Relaxed structures: Pnnm CrB4(001) on R-3c LaAlO3(0001)

2 cells of CrB4(001) on 2 of LaAlO3(0001), with [010] along [2-1-10]; the film is strained by −1.6% and −1.9% in the plane and +1.5% along its normal. The learned potential PET-MAD placed the film on the substrate, for up to three pairs of terminations. DFT then relaxed up to 6 Å on each side of the interface, with the rest of the substrate held and the rest of the film rigid, and the same atoms of each slab alone.

The interface (18 Al, 56 B, 14 Cr, 18 La and 54 O atoms), relaxed in r2SCAN+rVV10:
160
Lattice="-2.6748 4.6329 0 -8.0244 -4.6329 0 0 0 43.2" pbc="T T F"
O -5.95 2.6 6.602
La -5.327 -2.929 6.863
O -6.594 -0.942 7.027
O -9.304 -0.268 7.166
Al -8.057 -1.295 8.043
Al -5.385 3.041 8.141
O -2.523 -0.035 8.939
O -6.782 -2.535 9.001
O -9.333 -2.216 9.026
La -10.658 -0.005 9.02
O -4.114 2.171 8.996
O -4.148 -2.184 9.063
La -5.385 -0.006 9.107
O -7.773 -0.012 9.275
Al -2.652 1.532 9.994
Al -5.378 -3.07 10.186
La -8.071 -1.582 11.236
O -5.556 -1.486 11.189
O -3.944 0.643 11.179
O -1.303 0.866 11.219
O -2.798 3.088 11.18
La -2.634 -1.514 11.278
O -9.307 0.681 11.264
O -6.605 1.007 11.292
Al -5.362 0.017 12.309
Al 0 0.002 12.3
O -7.874 -3.089 13.398
La -5.35 -3.089 13.398
O -9.437 -0.902 13.398
O -4.087 -0.902 13.398
O -6.762 -0.642 13.398
O -1.413 -0.642 13.398
O -5.199 1.544 13.398
La -2.675 1.544 13.398
Al -8.024 -1.544 14.487
Al -2.675 -1.544 14.487
O -6.612 -2.186 15.576
O -8.175 0 15.576
La -5.35 0 15.576
O -2.825 0 15.576
La 0 0 15.576
O -6.612 2.186 15.576
O -1.262 2.186 15.576
O -3.937 2.447 15.576
Al -5.35 -3.089 16.665
Al -2.675 1.544 16.665
O -6.762 -3.73 17.754
La -8.024 -1.544 17.754
O -5.199 -1.544 17.754
La -2.675 -1.544 17.754
O -6.762 0.642 17.754
O -1.413 0.642 17.754
O -4.087 0.902 17.754
O -2.524 3.089 17.754
Al -5.35 0 18.843
Al 0 0 18.843
O -8.175 -3.089 19.932
La -5.35 -3.089 19.932
O -6.612 -0.902 19.932
O -9.287 -0.642 19.932
O -3.937 -0.642 19.932
O -5.5 1.544 19.932
La -2.675 1.544 19.932
O -3.937 3.73 19.932
Al -8.02 -1.529 21.028
Al -5.336 3.082 21.032
La -7.997 -4.604 22.074
O -6.718 -2.372 22.112
O -9.413 -2.185 22.12
O -7.906 0.034 22.096
La -5.368 -0.018 22.1
O -2.458 -0.007 22.114
O -4.088 2.109 22.084
O -4.071 -2.173 22.168
Al -2.652 1.529 23.181
Al -5.364 -3.066 23.292
O -9.386 0.7 24.196
O -2.954 3.09 24.178
La -7.945 -1.48 24.289
O -3.869 0.513 24.306
O -6.629 0.802 24.25
La -5.418 3.031 24.282
O -5.481 -1.497 24.416
O -1.225 0.996 24.37
Al -10.624 -0.094 25.201
Al -5.381 0.108 25.363
O -9.354 -1.026 26.155
O -5.034 1.703 26.177
La -2.679 1.636 26.372
O -1.091 -0.387 26.551
B -5.047 -0.79 27.944
B -0.609 -0.035 27.876
B -4.544 -2.377 28.038
Cr -9.32 -0.922 28.097
Cr -5.462 1.347 28.071
B -7.254 -3.535 28.222
B -7.681 -1.976 28.202
B -3.28 -1.217 28.291
B -3.791 0.286 28.334
B -8.92 -3.055 28.389
B -5.999 -0.124 29.428
B -7.147 1.123 29.413
B -3.718 1.579 29.447
B -4.827 2.813 29.437
B -3.126 3.501 29.36
Cr -6.089 -2.136 29.501
B -7.697 -0.747 29.467
Cr -2.096 0.204 29.49
B -8.841 0.492 29.489
B -2.034 2.231 29.478
B -7.108 -3.502 30.921
B -4.524 -2.349 30.89
B -7.658 -1.885 30.914
B -3.096 -1.201 30.915
Cr -9.446 -0.955 30.913
B -5.086 -0.732 30.888
B -0.518 -0.035 30.893
B -3.659 0.418 30.925
Cr -5.417 1.357 30.919
B -1.058 1.595 30.913
Cr -6.092 -2.117 32.335
B -7.731 -0.78 32.337
B -6.004 -0.107 32.335
Cr -2.08 0.199 32.335
B -8.856 0.504 32.336
B -7.133 1.174 32.336
B -3.719 1.536 32.337
B -1.992 2.21 32.335
B -4.844 2.821 32.336
B -3.121 3.49 32.336
B -7.115 -3.505 33.756
B -4.533 -2.35 33.756
B -7.657 -1.89 33.756
B -3.102 -1.189 33.756
Cr -9.439 -0.958 33.752
B -5.07 -0.731 33.755
B -0.52 -0.034 33.756
B -3.645 0.426 33.756
Cr -5.427 1.358 33.752
B -1.058 1.585 33.755
Cr -6.093 -2.119 35.154
B -7.699 -0.759 35.241
B -6.024 -0.105 35.199
Cr -2.081 0.198 35.154
B -8.84 0.5 35.202
B -7.162 1.156 35.24
B -3.687 1.557 35.241
B -2.011 2.211 35.199
B -4.828 2.816 35.202
B -3.15 3.473 35.24
B -7.225 -3.505 36.44
B -3.212 -1.189 36.44
B -4.965 -0.732 36.44
B -0.953 1.585 36.44
B -4.478 -2.294 36.516
B -7.708 -1.943 36.513
Cr -9.438 -0.962 36.474
B -0.465 0.023 36.516
B -3.696 0.373 36.513
Cr -5.426 1.355 36.474

The strained slab of Pnnm CrB4(001) alone (56 B and 14 Cr atoms), relaxed in r2SCAN+rVV10:
70
Lattice="-2.6748 4.6329 0 -8.0244 -4.6329 0 0 0 21.6" pbc="T T F"
B -4.458 -2.304 6.572
B -7.721 -1.912 6.572
B -0.446 0.013 6.572
B -3.709 0.404 6.572
B -7.243 -3.482 6.684
B -3.231 -1.166 6.684
Cr -9.433 -0.95 6.663
B -4.936 -0.734 6.684
Cr -5.421 1.367 6.662
B -0.924 1.583 6.684
Cr -6.089 -2.108 7.917
B -7.703 -0.731 7.89
B -6.013 -0.092 7.931
Cr -2.077 0.208 7.917
B -8.841 0.508 7.931
B -7.151 1.147 7.89
B -3.691 1.586 7.89
B -2.001 2.225 7.931
B -4.829 2.825 7.931
B -3.139 3.463 7.89
B -7.109 -3.497 9.37
B -4.525 -2.342 9.365
B -7.653 -1.874 9.365
B -3.096 -1.18 9.37
Cr -9.433 -0.95 9.396
B -5.069 -0.719 9.369
B -0.513 -0.026 9.365
B -3.641 0.443 9.365
Cr -5.421 1.367 9.396
B -1.057 1.597 9.369
Cr -6.088 -2.107 10.797
B -7.727 -0.77 10.8
B -6 -0.097 10.797
Cr -2.076 0.209 10.797
B -8.852 0.514 10.798
B -7.128 1.183 10.799
B -3.715 1.546 10.8
B -1.987 2.22 10.797
B -4.84 2.831 10.798
B -3.116 3.5 10.799
B -7.11 -3.495 12.218
B -4.528 -2.34 12.219
B -7.653 -1.88 12.219
B -3.098 -1.179 12.218
Cr -9.434 -0.949 12.215
B -5.065 -0.721 12.217
B -0.516 -0.024 12.219
B -3.641 0.436 12.219
Cr -5.422 1.368 12.215
B -1.053 1.595 12.217
Cr -6.088 -2.109 13.617
Cr -2.076 0.208 13.617
B -7.695 -0.749 13.703
B -6.019 -0.096 13.662
B -8.835 0.51 13.664
B -7.158 1.166 13.703
B -3.683 1.567 13.703
B -2.007 2.221 13.662
B -4.823 2.826 13.664
B -3.146 3.483 13.703
B -7.22 -3.495 14.902
B -3.208 -1.179 14.902
Cr -9.433 -0.952 14.936
B -4.96 -0.722 14.902
Cr -5.421 1.365 14.936
B -0.948 1.595 14.902
B -4.473 -2.284 14.978
B -7.704 -1.933 14.975
B -0.461 0.033 14.978
B -3.692 0.383 14.975
